Relaxed structures: Immm Ti3B4(001) on Immm Nb3B4(001)

1 cell of Ti3B4(001) on 1 of Nb3B4(001), with [100] along [100]; the film is strained by +3.5% and +1.4% in the plane and −0.5% along its normal. The learned potential PET-MAD placed the film on the substrate, for up to three pairs of terminations. DFT then relaxed up to 6 Å on each side of the interface, with the rest of the substrate held and the rest of the film rigid, and the same atoms of each slab alone.

The interface (16 B, 6 Nb and 6 Ti atoms), relaxed in r2SCAN+rVV10:
28
Lattice="3.1411 0 0 0 3.2982 0 0 0 40.32" pbc="T T F"
Nb 3.139 1.648 7.339
B 1.569 3.294 8.044
B 3.139 3.296 8.985
Nb 1.568 1.648 9.886
B 3.138 3.297 10.787
B 1.569 0 11.74
Nb 0 1.649 12.473
Nb 1.571 0 14.301
B 0 1.649 15.047
B 1.571 1.649 16.005
Nb 0 0 16.905
B 1.571 1.649 17.822
B 0.001 1.649 18.779
Nb 1.571 0 19.505
Ti 0.001 1.649 21.31
B 1.571 0 22.029
B 0.001 0 22.945
Ti 1.571 1.649 23.818
B 0.001 3.298 24.697
B 1.571 0 25.622
Ti 0.001 1.649 26.339
Ti 1.571 0 28.105
B 3.141 1.65 28.813
B 1.569 1.649 29.722
Ti 3.14 0 30.618
B 1.569 1.649 31.48
B 3.14 1.65 32.411
Ti 1.569 0.002 33.047

The strained slab of Immm Ti3B4(001) alone (8 B and 6 Ti atoms), relaxed in r2SCAN+rVV10:
14
Lattice="3.1411 0 0 0 3.2982 0 0 0 25.6" pbc="T T F"
Ti 0.004 1.647 6.965
B 1.575 3.296 7.63
B 0.004 3.296 8.53
Ti 1.575 1.647 9.406
B 0.004 3.296 10.299
B 1.575 3.296 11.215
Ti 0.004 1.647 11.918
Ti 1.575 3.296 13.684
B 0.003 1.647 14.392
B 1.573 1.647 15.302
Ti 0.003 3.296 16.198
B 1.573 1.647 17.059
B 0.002 1.647 17.99
Ti 1.572 0 18.626
